Relaxed structures: P-62m SrP(10-10) on Fm-3m MgSe(100)

2 cells of SrP(10-10) on 6 of MgSe(100), with [1-210] along [011]; the film is strained by −4.1% and −4.3% in the plane and +3.4% along its normal. The learned potential PET-MAD placed the film on the substrate, for up to three pairs of terminations. DFT then relaxed up to 6 Å on each side of the interface, with the rest of the substrate held and the rest of the film rigid, and the same atoms of each slab alone.

The interface (42 Mg, 48 P, 42 Se and 48 Sr atoms), relaxed in r2SCAN+rVV10:
180
Lattice="7.7089 0 0 0 11.5633 0 0 0 60.48" pbc="T T F"
Se 1.933 1.92 7.222
Se 5.788 1.92 7.222
Se 1.933 5.774 7.222
Se 5.788 5.774 7.222
Se 1.933 9.629 7.222
Se 5.788 9.629 7.222
Mg 0.005 3.851 7.435
Mg 3.86 3.851 7.435
Mg 0.005 7.705 7.435
Mg 3.86 7.705 7.435
Mg 0.005 11.559 7.435
Mg 3.86 11.559 7.435
Mg 1.928 1.928 9.959
Mg 5.783 1.928 9.959
Mg 1.928 5.783 9.959
Mg 5.783 5.783 9.959
Mg 1.928 9.637 9.959
Mg 5.783 9.637 9.959
Se 3.853 3.852 10.065
Se 7.707 3.852 10.065
Se 3.853 7.706 10.065
Se 7.707 7.706 10.065
Se 3.853 11.561 10.065
Se 7.707 11.561 10.065
Mg 0 0 12.753
Mg 3.854 0 12.753
Se 1.927 1.927 12.753
Se 5.782 1.927 12.753
Mg 0 3.854 12.753
Mg 3.854 3.854 12.753
Se 1.927 5.782 12.753
Se 5.782 5.782 12.753
Mg 0 7.709 12.753
Mg 3.854 7.709 12.753
Se 1.927 9.636 12.753
Se 5.782 9.636 12.753
Se 0 0 15.479
Se 3.854 0 15.479
Mg 1.927 1.927 15.479
Mg 5.782 1.927 15.479
Se 0 3.854 15.479
Se 3.854 3.854 15.479
Mg 1.927 5.782 15.479
Mg 5.782 5.782 15.479
Se 0 7.709 15.479
Se 3.854 7.709 15.479
Mg 1.927 9.636 15.479
Mg 5.782 9.636 15.479
Mg 0 0 18.204
Mg 3.854 0 18.204
Se 1.927 1.927 18.204
Se 5.782 1.927 18.204
Mg 0 3.854 18.204
Mg 3.854 3.854 18.204
Se 1.927 5.782 18.204
Se 5.782 5.782 18.204
Mg 0 7.709 18.204
Mg 3.854 7.709 18.204
Se 1.927 9.636 18.204
Se 5.782 9.636 18.204
Se 0 3.856 20.845
Mg 5.729 9.642 20.793
Se 3.827 3.859 20.926
Se 7.693 7.752 20.934
Mg 2.021 9.644 20.918
Se 7.689 11.536 20.93
Se 3.894 0.019 20.998
Mg 1.982 1.951 21.026
Mg 5.707 1.961 20.967
Mg 1.987 5.768 21.043
Mg 5.716 5.759 20.974
Se 3.905 7.704 21.017
Mg 7.639 3.86 23.345
Mg 0.178 7.828 23.482
Mg 0.119 11.459 23.473
Se 2.273 9.659 23.569
Se 5.794 1.907 23.734
Se 5.85 5.833 23.761
Se 1.731 5.771 23.901
Se 1.647 1.931 23.975
Mg 3.704 0.275 24.191
Mg 3.735 7.501 24.159
Se 6.549 9.637 24.828
Mg 4.506 3.898 25.045
Sr 1.518 3.916 26.595
Sr 1.506 9.691 26.568
P 3.785 0.059 26.723
Sr 6.558 0.954 26.727
P 3.749 7.728 26.699
Sr 6.535 6.875 26.75
P 3.935 2.274 26.986
P 3.938 5.526 26.999
P 0.042 2.793 29.048
Sr 4.91 9.695 29.023
P 0.038 5.037 29.051
P 0.007 8.583 29.068
P 0.006 10.814 29.063
Sr 2.412 1.037 29.179
Sr 4.996 3.906 29.248
Sr 2.411 6.781 29.181
Sr 6.597 1.02 31.313
Sr 6.595 6.824 31.314
P 3.84 2.167 31.528
P 3.885 5.657 31.531
P 3.84 7.948 31.528
P 3.885 11.438 31.531
Sr 1.361 3.921 31.706
Sr 1.361 9.702 31.706
Sr 5.216 3.92 33.747
Sr 5.216 9.701 33.747
P 7.695 2.164 33.928
P 0.032 5.655 33.924
P 7.695 7.946 33.928
P 0.032 11.437 33.924
Sr 2.743 1.035 34.116
Sr 2.743 6.817 34.116
Sr 6.309 0.997 36.335
P 3.929 2.801 36.335
Sr 1.082 3.893 36.335
P 3.853 5.036 36.336
Sr 6.309 6.779 36.335
P 3.929 8.582 36.335
Sr 1.082 9.674 36.335
P 3.853 10.818 36.336
Sr 2.743 1.034 38.556
Sr 2.743 6.815 38.556
P 7.694 2.167 38.743
P 0.031 5.657 38.746
P 7.694 7.948 38.743
P 0.031 11.438 38.746
Sr 5.215 3.921 38.921
Sr 5.215 9.702 38.921
Sr 1.362 3.92 40.962
Sr 1.362 9.701 40.962
P 3.841 2.164 41.143
P 3.886 5.655 41.14
P 3.841 7.946 41.143
P 3.886 11.437 41.14
Sr 6.598 1.035 41.331
Sr 6.598 6.817 41.331
Sr 2.455 0.997 43.551
P 0.074 2.801 43.55
Sr 4.936 3.893 43.55
P 7.708 5.036 43.551
Sr 2.455 6.779 43.551
P 0.074 8.582 43.55
Sr 4.936 9.674 43.55
P 7.708 10.818 43.551
Sr 6.597 1.034 45.771
Sr 6.597 6.815 45.771
P 3.84 2.167 45.959
P 3.885 5.657 45.961
P 3.84 7.948 45.959
P 3.885 11.438 45.961
Sr 1.361 3.921 46.136
Sr 1.361 9.702 46.136
Sr 5.216 3.92 48.177
Sr 5.216 9.701 48.177
P 7.695 2.164 48.359
P 0.032 5.655 48.355
P 7.695 7.946 48.359
P 0.032 11.437 48.355
Sr 2.743 1.035 48.547
Sr 2.743 6.817 48.547
Sr 6.294 1.02 50.714
Sr 6.294 6.802 50.714
P 3.884 2.797 50.83
Sr 1.067 3.912 50.768
P 3.884 5.034 50.83
P 3.884 8.579 50.83
Sr 1.067 9.693 50.768
P 3.884 10.816 50.83
Sr 2.633 1.024 52.988
Sr 2.633 6.805 52.988
P 0.001 2.125 53.08
P 0.004 5.689 53.071
P 0.001 7.907 53.08
P 0.004 11.471 53.071
Sr 5.483 3.91 53.283
Sr 5.483 9.691 53.283

The strained slab of P-62m SrP(10-10) alone (48 P and 48 Sr atoms), relaxed in r2SCAN+rVV10:
96
Lattice="7.7089 0 0 0 11.5633 0 0 0 40.32" pbc="T T F"
Sr 1.628 3.946 6.837
Sr 1.628 9.728 6.838
P 3.849 2.166 6.998
P 3.86 5.71 7.01
P 3.849 7.948 6.998
P 3.86 11.492 7.01
Sr 6.469 1.058 7.167
Sr 6.469 6.84 7.167
P 0.032 2.834 9.271
Sr 4.912 3.943 9.327
P 0.032 5.062 9.271
P 0.032 8.615 9.271
Sr 4.912 9.725 9.327
P 0.032 10.844 9.272
Sr 2.445 1.052 9.379
Sr 2.445 6.833 9.379
Sr 6.599 1.063 11.544
Sr 6.599 6.845 11.544
P 3.846 2.199 11.749
P 3.846 7.98 11.749
P 3.892 5.689 11.752
P 3.892 11.471 11.752
Sr 1.368 3.953 11.927
Sr 1.368 9.734 11.927
Sr 5.223 3.952 13.968
Sr 5.223 9.734 13.968
P 7.702 2.196 14.149
P 0.038 5.687 14.146
P 7.702 7.978 14.149
P 0.038 11.469 14.146
Sr 2.75 1.067 14.337
Sr 2.75 6.849 14.337
Sr 6.316 1.029 16.557
P 3.936 2.833 16.556
Sr 1.089 3.925 16.556
P 3.86 5.069 16.557
Sr 6.316 6.811 16.557
P 3.936 8.614 16.556
Sr 1.089 9.707 16.556
P 3.86 10.85 16.557
Sr 2.749 1.066 18.777
Sr 2.749 6.848 18.777
P 7.701 2.199 18.964
P 0.038 5.689 18.967
P 7.701 7.98 18.964
P 0.038 11.471 18.967
Sr 5.222 3.953 19.142
Sr 5.222 9.734 19.142
Sr 1.368 3.952 21.183
Sr 1.368 9.734 21.183
P 3.847 2.196 21.364
P 3.893 5.687 21.361
P 3.847 7.978 21.364
P 3.893 11.469 21.361
Sr 6.604 1.067 21.553
Sr 6.604 6.849 21.553
Sr 2.462 1.029 23.772
P 0.081 2.833 23.771
Sr 4.943 3.925 23.771
P 0.006 5.069 23.772
Sr 2.462 6.811 23.772
P 0.081 8.614 23.771
Sr 4.943 9.707 23.771
P 0.006 10.85 23.772
Sr 6.604 1.066 25.992
Sr 6.604 6.848 25.992
P 3.846 2.199 26.18
P 3.892 5.689 26.183
P 3.846 7.98 26.18
P 3.892 11.471 26.183
Sr 1.368 3.953 26.357
Sr 1.368 9.734 26.357
Sr 5.223 3.952 28.398
Sr 5.223 9.734 28.398
P 7.702 2.196 28.58
P 0.038 5.687 28.576
P 7.702 7.978 28.58
P 0.038 11.469 28.576
Sr 2.75 1.067 28.768
Sr 2.75 6.849 28.768
Sr 6.301 1.052 30.935
Sr 6.301 6.834 30.935
Sr 1.073 3.944 30.989
Sr 1.073 9.726 30.989
P 3.891 2.83 31.051
P 3.891 5.066 31.051
P 3.891 8.611 31.051
P 3.891 10.848 31.051
Sr 2.64 1.056 33.209
Sr 2.64 6.837 33.209
P 0.007 2.157 33.301
P 0.011 5.722 33.292
P 0.007 7.939 33.301
P 0.011 11.503 33.292
Sr 5.49 3.942 33.504
Sr 5.49 9.724 33.504
